Relaxed structures from a DFT study of CoH(PF3)4 adsorbed on Co/Si-terminated CoSi(100) precovered with 15.4 Si per nm²

They can include metastable forms and reference structures, such as a clean host or a free molecule. Learned potentials proposed many of the starting structures, and made any amorphous part.

A slab (Co65F12HP4Si88), relaxed in rev-vdW-DF2 with the first 64 atoms held:
170
Lattice="12.4992 0 0 0 12.4992 0 0 0 30" pbc="T T F"
Co 0 2.219 6
Co 6.25 2.219 6
Co 3.125 5.344 6
Co 9.374 5.344 6
Co 0 8.469 6
Co 6.25 8.469 6
Co 3.125 11.594 6
Co 9.374 11.594 6
Si 0.983 0 6.055
Si 7.232 0 6.055
Si 4.107 3.125 6.055
Si 10.357 3.125 6.055
Si 0.983 6.25 6.055
Si 7.232 6.25 6.055
Si 4.107 9.374 6.055
Si 10.357 9.374 6.055
Si 4.687 0.58 6.874
Si 10.937 0.58 6.874
Co 2.468 1.562 6.929
Co 8.718 1.562 6.929
Si 1.562 3.704 6.874
Si 7.812 3.704 6.874
Co 5.593 4.687 6.929
Co 11.842 4.687 6.929
Si 4.687 6.829 6.874
Si 10.937 6.829 6.874
Co 2.468 7.812 6.929
Co 8.718 7.812 6.929
Si 1.562 9.954 6.874
Si 7.812 9.954 6.874
Co 5.593 10.937 6.929
Co 11.842 10.937 6.929
Co 4.687 2.468 8.21
Co 10.937 2.468 8.21
Co 1.562 5.593 8.21
Co 7.812 5.593 8.21
Co 4.687 8.718 8.21
Co 10.937 8.718 8.21
Co 1.562 11.842 8.21
Co 7.812 11.842 8.21
Si 0.58 1.562 8.264
Si 6.829 1.562 8.264
Si 3.704 4.687 8.264
Si 9.954 4.687 8.264
Si 0.58 7.812 8.264
Si 6.829 7.812 8.264
Si 3.704 10.937 8.264
Si 9.954 10.937 8.264
Co 5.344 0 9.139
Co 11.594 0 9.139
Si 3.125 0.983 9.084
Si 9.374 0.983 9.084
Co 2.219 3.125 9.139
Co 8.469 3.125 9.139
Si 0 4.107 9.084
Si 6.25 4.107 9.084
Co 5.344 6.25 9.139
Co 11.594 6.25 9.139
Si 3.125 7.232 9.084
Si 9.374 7.232 9.084
Co 2.219 9.374 9.139
Co 8.469 9.374 9.139
Si 0 10.357 9.084
Si 6.25 10.357 9.084
Co 0.004 2.206 10.428
Co 6.245 2.212 10.429
Co 3.126 5.338 10.437
Co 9.376 5.329 10.434
Co 0.004 8.457 10.427
Co 6.246 8.466 10.432
Co 3.124 11.588 10.438
Co 9.376 11.578 10.439
Si 4.117 3.137 10.488
Si 10.361 3.119 10.478
Si 0.985 6.247 10.47
Si 7.234 6.253 10.472
Si 4.118 9.388 10.496
Si 10.361 9.371 10.482
Si 0.984 12.497 10.476
Si 7.235 12.498 10.475
Si 4.69 0.59 11.31
Si 10.945 0.556 11.289
Co 8.732 1.55 11.311
Co 2.491 1.572 11.313
Si 1.566 3.707 11.289
Si 7.813 3.703 11.282
Co 5.603 4.71 11.342
Si 4.698 6.842 11.311
Si 10.944 6.808 11.285
Co 2.497 7.815 11.307
Co 8.73 7.803 11.312
Si 1.569 9.958 11.289
Si 7.816 9.954 11.291
Co 11.836 4.682 11.367
Co 11.835 10.935 11.376
Co 5.602 10.963 11.352
Si 0.612 1.515 12.717
Si 6.827 1.532 12.737
Co 10.981 2.39 12.657
Co 4.727 2.479 12.695
Co 1.558 5.585 12.675
Co 7.82 5.607 12.671
Si 0.614 7.755 12.707
Co 10.985 8.646 12.66
Co 4.732 8.735 12.711
Co 1.557 11.844 12.681
Co 7.821 11.855 12.687
Si 9.951 4.621 12.773
Si 3.717 4.662 12.759
Si 6.83 7.788 12.752
Si 3.711 10.918 12.769
Si 9.958 10.875 12.789
Si 9.394 0.906 13.424
Si 3.116 0.953 13.417
Si 6.297 4.108 13.447
Si 9.399 7.149 13.418
Si 3.128 7.184 13.405
Co 8.447 3.019 13.471
Co 2.182 3.079 13.549
Si 0.007 3.979 13.455
Co 2.191 9.298 13.52
Co 8.459 9.263 13.488
Si 0.028 10.221 13.451
Si 6.297 10.369 13.46
Co 5.245 6.207 13.638
Co 11.533 6.15 13.662
Co 11.543 12.402 13.71
Co 5.225 12.478 13.654
Si 11.548 2.101 15.018
Si 1.597 5.37 15.021
Si 7.733 6.035 15.025
Si 11.58 8.345 15.009
Si 1.455 11.706 15.047
Si 5.349 2.691 15.111
Si 7.799 12.268 15.063
Si 5.364 9.04 15.186
Si 7.584 2.058 15.479
Si 9.569 3.23 15.511
Si 10.159 5.492 15.464
Si 7.572 8.314 15.486
Si 9.588 9.434 15.534
Si 10.175 11.696 15.5
Si 3.115 2.199 15.606
Si 3.777 6.187 15.563
Si 3.133 8.471 15.565
Si 3.702 12.41 15.57
Si 1.069 9.503 15.727
Si 1.051 3.222 15.766
Si 5.772 4.984 15.838
Si 5.763 11.319 15.84
Si 12.228 6.408 16.151
Si 12.158 0.227 16.294
H 12.201 6.403 18.413
F 11.582 3.541 18.618
F 2.239 5.063 18.636
F 9.922 8.195 18.789
F 12.03 9.272 18.79
F 9.622 4.852 18.858
F 2.459 7.405 18.912
P 11.023 4.673 19.575
P 1.708 6.197 19.607
P 11.265 8.164 19.623
Co 12.179 6.343 19.956
F 10.536 3.732 20.75
F 2.735 5.963 20.787
F 10.796 9.086 20.82
P 12.177 6.315 22.038
F 0.285 5.073 22.79
F 10.805 6.397 22.807
F 0.443 7.448 22.82

A slab (Co65F12HP4Si88), relaxed in rev-vdW-DF2 with the first 64 atoms held:
170
Lattice="12.4992 0 0 0 12.4992 0 0 0 30" pbc="T T F"
Co 0 2.219 6
Co 6.25 2.219 6
Co 3.125 5.344 6
Co 9.374 5.344 6
Co 0 8.469 6
Co 6.25 8.469 6
Co 3.125 11.594 6
Co 9.374 11.594 6
Si 0.983 0 6.055
Si 7.232 0 6.055
Si 4.107 3.125 6.055
Si 10.357 3.125 6.055
Si 0.983 6.25 6.055
Si 7.232 6.25 6.055
Si 4.107 9.374 6.055
Si 10.357 9.374 6.055
Si 4.687 0.58 6.874
Si 10.937 0.58 6.874
Co 2.468 1.562 6.929
Co 8.718 1.562 6.929
Si 1.562 3.704 6.874
Si 7.812 3.704 6.874
Co 5.593 4.687 6.929
Co 11.842 4.687 6.929
Si 4.687 6.829 6.874
Si 10.937 6.829 6.874
Co 2.468 7.812 6.929
Co 8.718 7.812 6.929
Si 1.562 9.954 6.874
Si 7.812 9.954 6.874
Co 5.593 10.937 6.929
Co 11.842 10.937 6.929
Co 4.687 2.468 8.21
Co 10.937 2.468 8.21
Co 1.562 5.593 8.21
Co 7.812 5.593 8.21
Co 4.687 8.718 8.21
Co 10.937 8.718 8.21
Co 1.562 11.842 8.21
Co 7.812 11.842 8.21
Si 0.58 1.562 8.264
Si 6.829 1.562 8.264
Si 3.704 4.687 8.264
Si 9.954 4.687 8.264
Si 0.58 7.812 8.264
Si 6.829 7.812 8.264
Si 3.704 10.937 8.264
Si 9.954 10.937 8.264
Co 5.344 0 9.139
Co 11.594 0 9.139
Si 3.125 0.983 9.084
Si 9.374 0.983 9.084
Co 2.219 3.125 9.139
Co 8.469 3.125 9.139
Si 0 4.107 9.084
Si 6.25 4.107 9.084
Co 5.344 6.25 9.139
Co 11.594 6.25 9.139
Si 3.125 7.232 9.084
Si 9.374 7.232 9.084
Co 2.219 9.374 9.139
Co 8.469 9.374 9.139
Si 0 10.357 9.084
Si 6.25 10.357 9.084
Co 0.003 2.207 10.427
Co 6.246 2.213 10.43
Co 3.125 5.339 10.435
Co 9.376 5.329 10.436
Co 0.003 8.456 10.426
Co 6.245 8.464 10.432
Co 3.125 11.588 10.436
Co 9.376 11.579 10.439
Si 7.235 0.001 10.476
Si 4.117 3.139 10.491
Si 10.361 3.12 10.481
Si 0.984 6.247 10.472
Si 7.234 6.252 10.474
Si 4.117 9.387 10.495
Si 10.36 9.371 10.482
Si 0.984 12.497 10.474
Si 4.693 0.591 11.309
Si 10.946 0.556 11.288
Co 2.492 1.57 11.307
Co 8.732 1.55 11.313
Si 1.567 3.708 11.287
Si 7.815 3.704 11.285
Co 5.602 4.712 11.346
Si 4.695 6.843 11.312
Si 10.944 6.807 11.287
Co 2.495 7.816 11.307
Co 8.73 7.801 11.312
Si 1.567 9.957 11.287
Si 7.816 9.954 11.287
Co 5.602 10.961 11.349
Co 11.835 4.684 11.373
Co 11.834 10.934 11.374
Si 0.612 1.512 12.712
Si 6.828 1.534 12.746
Co 10.983 2.391 12.659
Co 4.728 2.482 12.7
Co 1.557 5.587 12.673
Co 7.82 5.608 12.676
Si 0.612 7.756 12.709
Co 10.982 8.643 12.659
Co 4.731 8.735 12.711
Co 1.556 11.84 12.672
Co 7.821 11.858 12.685
Si 9.954 4.625 12.78
Si 3.713 4.664 12.763
Si 6.828 7.784 12.752
Si 3.711 10.915 12.766
Si 9.958 10.876 12.786
Si 3.118 0.948 13.406
Si 9.398 0.905 13.425
Si 9.399 7.149 13.422
Si 3.123 7.187 13.406
Co 8.453 3.02 13.473
Co 2.184 3.067 13.532
Si 0.017 3.974 13.455
Si 6.297 4.112 13.451
Co 2.188 9.304 13.52
Co 8.457 9.264 13.477
Si 0.025 10.219 13.451
Si 6.3 10.364 13.454
Co 5.234 6.211 13.645
Co 5.228 12.47 13.646
Co 11.544 6.15 13.691
Co 11.55 12.402 13.705
Si 11.551 2.113 15.022
Si 1.508 5.432 15.034
Si 7.737 6.044 15.034
Si 11.574 8.348 15.015
Si 1.445 11.71 15.04
Si 5.354 2.734 15.142
Si 7.78 12.28 15.053
Si 5.362 9.038 15.18
Si 7.579 2.069 15.473
Si 9.568 3.235 15.522
Si 10.158 5.498 15.483
Si 7.574 8.327 15.487
Si 9.585 9.458 15.512
Si 10.172 11.722 15.491
Si 3.118 2.215 15.579
Si 3.731 6.187 15.571
Si 3.129 8.478 15.562
Si 3.691 12.421 15.553
Si 1.057 3.25 15.748
Si 1.063 9.509 15.732
Si 5.753 5.022 15.84
Si 5.751 11.322 15.842
Si 12.159 0.237 16.293
Si 12.189 6.456 16.252
H 5.822 11.527 18.289
F 8.433 0.327 18.505
F 5.333 1.866 18.486
F 5.597 8.655 18.613
F 3.526 9.805 18.671
F 8.587 10.466 18.657
F 3.316 0.698 18.928
P 7.89 11.66 19.426
P 4.784 0.791 19.512
P 4.887 9.776 19.478
Co 5.866 11.559 19.818
F 8.945 11.803 20.596
F 4.47 1.78 20.706
F 4.409 8.852 20.669
P 5.915 11.538 21.899
F 6.65 10.358 22.636
F 6.586 0.239 22.663
F 4.557 11.491 22.695

A slab (Co65F12HP4Si88), relaxed in rev-vdW-DF2 with the first 64 atoms held:
170
Lattice="12.4992 0 0 0 12.4992 0 0 0 30" pbc="T T F"
Co 0 2.219 6
Co 6.25 2.219 6
Co 3.125 5.344 6
Co 9.374 5.344 6
Co 0 8.469 6
Co 6.25 8.469 6
Co 3.125 11.594 6
Co 9.374 11.594 6
Si 0.983 0 6.055
Si 7.232 0 6.055
Si 4.107 3.125 6.055
Si 10.357 3.125 6.055
Si 0.983 6.25 6.055
Si 7.232 6.25 6.055
Si 4.107 9.374 6.055
Si 10.357 9.374 6.055
Si 4.687 0.58 6.874
Si 10.937 0.58 6.874
Co 2.468 1.562 6.929
Co 8.718 1.562 6.929
Si 1.562 3.704 6.874
Si 7.812 3.704 6.874
Co 5.593 4.687 6.929
Co 11.842 4.687 6.929
Si 4.687 6.829 6.874
Si 10.937 6.829 6.874
Co 2.468 7.812 6.929
Co 8.718 7.812 6.929
Si 1.562 9.954 6.874
Si 7.812 9.954 6.874
Co 5.593 10.937 6.929
Co 11.842 10.937 6.929
Co 4.687 2.468 8.21
Co 10.937 2.468 8.21
Co 1.562 5.593 8.21
Co 7.812 5.593 8.21
Co 4.687 8.718 8.21
Co 10.937 8.718 8.21
Co 1.562 11.842 8.21
Co 7.812 11.842 8.21
Si 0.58 1.562 8.264
Si 6.829 1.562 8.264
Si 3.704 4.687 8.264
Si 9.954 4.687 8.264
Si 0.58 7.812 8.264
Si 6.829 7.812 8.264
Si 3.704 10.937 8.264
Si 9.954 10.937 8.264
Co 5.344 0 9.139
Co 11.594 0 9.139
Si 3.125 0.983 9.084
Si 9.374 0.983 9.084
Co 2.219 3.125 9.139
Co 8.469 3.125 9.139
Si 0 4.107 9.084
Si 6.25 4.107 9.084
Co 5.344 6.25 9.139
Co 11.594 6.25 9.139
Si 3.125 7.232 9.084
Si 9.374 7.232 9.084
Co 2.219 9.374 9.139
Co 8.469 9.374 9.139
Si 0 10.357 9.084
Si 6.25 10.357 9.084
Co 0.003 2.206 10.428
Co 6.245 2.212 10.428
Co 3.126 5.339 10.435
Co 9.377 5.33 10.435
Co 0.004 8.457 10.427
Co 6.247 8.466 10.432
Co 3.124 11.587 10.437
Co 9.375 11.577 10.44
Si 4.116 3.138 10.487
Si 10.362 3.119 10.48
Si 0.985 6.248 10.471
Si 7.235 6.254 10.473
Si 4.118 9.388 10.496
Si 10.361 9.372 10.482
Si 0.983 12.496 10.476
Si 7.234 12.497 10.475
Si 4.689 0.589 11.308
Si 10.945 0.557 11.289
Co 8.733 1.549 11.309
Co 2.49 1.57 11.312
Si 1.567 3.707 11.288
Si 7.814 3.705 11.279
Co 5.601 4.712 11.341
Si 4.696 6.843 11.31
Si 10.947 6.807 11.286
Co 2.496 7.817 11.309
Co 8.731 7.803 11.315
Si 1.569 9.957 11.29
Si 7.816 9.954 11.292
Co 11.836 4.683 11.371
Co 11.834 10.935 11.377
Co 5.602 10.963 11.353
Si 0.61 1.511 12.715
Si 6.827 1.532 12.732
Co 10.982 2.392 12.663
Co 4.725 2.476 12.688
Co 1.56 5.587 12.67
Co 7.823 5.609 12.672
Si 0.615 7.758 12.709
Co 10.983 8.642 12.656
Co 4.733 8.734 12.71
Co 1.555 11.839 12.679
Co 7.818 11.858 12.69
Si 9.955 4.626 12.777
Si 3.714 4.663 12.759
Si 6.83 7.787 12.752
Si 3.712 10.918 12.77
Si 9.956 10.874 12.788
Si 3.112 0.947 13.418
Si 9.392 0.906 13.422
Si 6.295 4.11 13.439
Si 9.403 7.148 13.423
Si 3.126 7.187 13.41
Co 8.445 3.022 13.462
Co 2.184 3.068 13.54
Si 0.017 3.975 13.453
Co 2.19 9.303 13.528
Co 8.458 9.262 13.49
Si 0.022 10.219 13.455
Si 6.295 10.371 13.462
Co 5.238 6.21 13.643
Co 11.55 6.152 13.683
Co 11.541 12.401 13.704
Co 5.224 12.484 13.659
Si 11.562 2.1 15.028
Si 1.527 5.42 15.025
Si 7.743 6.032 15.03
Si 11.576 8.342 15.009
Si 1.471 11.696 15.041
Si 5.35 2.675 15.088
Si 7.798 12.278 15.071
Si 5.36 9.025 15.175
Si 7.59 2.073 15.477
Si 9.581 3.249 15.469
Si 10.174 5.512 15.479
Si 7.571 8.313 15.488
Si 9.587 9.437 15.539
Si 10.174 11.698 15.494
Si 3.113 2.211 15.601
Si 3.744 6.172 15.57
Si 3.13 8.464 15.578
Si 3.704 12.42 15.579
Si 1.064 9.5 15.737
Si 1.054 3.249 15.76
Si 5.759 4.982 15.8
Si 5.76 11.311 15.832
Si 12.212 6.452 16.246
Si 12.166 0.213 16.281
H 7.602 3.36 18.305
F 5.68 1.241 18.448
F 8.905 5.9 18.541
F 9.095 0.847 18.619
F 10.477 2.779 18.69
F 4.603 3.33 18.75
F 6.585 6.212 18.925
P 5.745 2.478 19.432
P 9.247 2.167 19.472
P 7.786 5.378 19.525
Co 7.581 3.341 19.81
F 4.877 1.865 20.603
F 10.055 1.547 20.682
F 8.109 6.331 20.745
P 7.55 3.302 21.887
F 7.401 1.92 22.619
F 6.423 4.09 22.649
F 8.791 3.851 22.679

A slab (Co65F12HP4Si88), relaxed in rev-vdW-DF2 with the first 64 atoms held:
170
Lattice="12.4992 0 0 0 12.4992 0 0 0 30" pbc="T T F"
Co 0 2.219 6
Co 6.25 2.219 6
Co 3.125 5.344 6
Co 9.374 5.344 6
Co 0 8.469 6
Co 6.25 8.469 6
Co 3.125 11.594 6
Co 9.374 11.594 6
Si 0.983 0 6.055
Si 7.232 0 6.055
Si 4.107 3.125 6.055
Si 10.357 3.125 6.055
Si 0.983 6.25 6.055
Si 7.232 6.25 6.055
Si 4.107 9.374 6.055
Si 10.357 9.374 6.055
Si 4.687 0.58 6.874
Si 10.937 0.58 6.874
Co 2.468 1.562 6.929
Co 8.718 1.562 6.929
Si 1.562 3.704 6.874
Si 7.812 3.704 6.874
Co 5.593 4.687 6.929
Co 11.842 4.687 6.929
Si 4.687 6.829 6.874
Si 10.937 6.829 6.874
Co 2.468 7.812 6.929
Co 8.718 7.812 6.929
Si 1.562 9.954 6.874
Si 7.812 9.954 6.874
Co 5.593 10.937 6.929
Co 11.842 10.937 6.929
Co 4.687 2.468 8.21
Co 10.937 2.468 8.21
Co 1.562 5.593 8.21
Co 7.812 5.593 8.21
Co 4.687 8.718 8.21
Co 10.937 8.718 8.21
Co 1.562 11.842 8.21
Co 7.812 11.842 8.21
Si 0.58 1.562 8.264
Si 6.829 1.562 8.264
Si 3.704 4.687 8.264
Si 9.954 4.687 8.264
Si 0.58 7.812 8.264
Si 6.829 7.812 8.264
Si 3.704 10.937 8.264
Si 9.954 10.937 8.264
Co 5.344 0 9.139
Co 11.594 0 9.139
Si 3.125 0.983 9.084
Si 9.374 0.983 9.084
Co 2.219 3.125 9.139
Co 8.469 3.125 9.139
Si 0 4.107 9.084
Si 6.25 4.107 9.084
Co 5.344 6.25 9.139
Co 11.594 6.25 9.139
Si 3.125 7.232 9.084
Si 9.374 7.232 9.084
Co 2.219 9.374 9.139
Co 8.469 9.374 9.139
Si 0 10.357 9.084
Si 6.25 10.357 9.084
Co 0.004 2.207 10.427
Co 6.245 2.216 10.431
Co 3.124 5.339 10.437
Co 9.376 5.329 10.439
Co 0.003 8.456 10.428
Co 6.245 8.461 10.429
Co 3.126 11.588 10.437
Co 9.376 11.578 10.434
Si 7.234 0.003 10.473
Si 4.118 3.138 10.496
Si 10.361 3.122 10.482
Si 0.984 6.248 10.476
Si 7.234 6.249 10.475
Si 4.117 9.387 10.489
Si 10.361 9.369 10.478
Si 0.985 12.496 10.471
Si 4.697 0.593 11.311
Si 10.944 0.558 11.285
Co 2.496 1.566 11.307
Co 8.73 1.553 11.312
Si 1.569 3.708 11.289
Si 7.816 3.704 11.29
Si 4.69 6.84 11.31
Si 10.945 6.806 11.289
Co 2.491 7.822 11.313
Co 8.732 7.799 11.311
Si 1.566 9.957 11.29
Si 7.813 9.953 11.282
Co 5.603 10.96 11.343
Co 5.602 4.713 11.351
Co 11.835 4.686 11.376
Co 11.836 10.932 11.367
Si 0.613 1.506 12.707
Co 10.984 2.396 12.659
Co 4.731 2.485 12.71
Co 1.557 5.593 12.68
Co 7.821 5.606 12.685
Si 0.612 7.764 12.716
Si 6.827 7.782 12.739
Co 10.981 8.64 12.658
Co 4.727 8.729 12.697
Co 1.558 11.835 12.676
Co 7.819 11.857 12.672
Si 6.829 1.538 12.751
Si 9.958 4.625 12.788
Si 3.711 4.668 12.769
Si 3.716 10.912 12.76
Si 9.951 10.871 12.773
Si 3.127 0.935 13.405
Si 9.398 0.9 13.418
Si 3.116 7.201 13.416
Si 9.395 7.154 13.424
Si 6.297 10.359 13.449
Co 8.457 3.014 13.485
Co 2.189 3.05 13.522
Si 0.027 3.971 13.451
Si 6.296 4.118 13.459
Co 2.182 9.326 13.547
Co 8.447 9.268 13.472
Si 0.008 10.228 13.455
Co 5.243 12.458 13.639
Co 5.226 6.226 13.653
Co 11.544 6.152 13.708
Co 11.533 12.4 13.663
Si 11.576 2.1 15.01
Si 1.459 5.454 15.046
Si 11.551 8.352 15.018
Si 1.585 11.628 15.024
Si 7.736 12.285 15.028
Si 7.791 6.022 15.06
Si 5.349 8.952 15.119
Si 5.364 2.785 15.182
Si 7.573 2.066 15.485
Si 9.585 3.194 15.53
Si 10.173 5.456 15.499
Si 7.582 8.311 15.479
Si 9.571 9.478 15.511
Si 10.158 11.739 15.464
Si 3.132 2.222 15.567
Si 3.704 6.162 15.569
Si 3.116 8.45 15.603
Si 3.77 12.436 15.565
Si 1.067 3.253 15.731
Si 5.761 5.065 15.841
Si 1.052 9.476 15.765
Si 5.77 11.243 15.839
Si 12.22 0.165 16.159
Si 12.162 6.476 16.291
H 12.175 0.172 18.431
F 11.599 9.802 18.641
F 2.229 11.374 18.655
F 9.868 1.936 18.804
F 11.962 3.043 18.801
F 2.415 1.218 18.936
F 9.622 11.092 18.856
P 11.213 1.926 19.637
P 11.018 10.931 19.588
P 1.681 12.498 19.628
Co 12.15 0.117 19.973
F 10.732 2.843 20.832
F 10.53 9.99 20.761
F 2.709 12.276 20.809
P 12.139 0.088 22.055
F 10.762 0.157 22.816
F 0.389 1.228 22.841
F 0.254 11.351 22.81
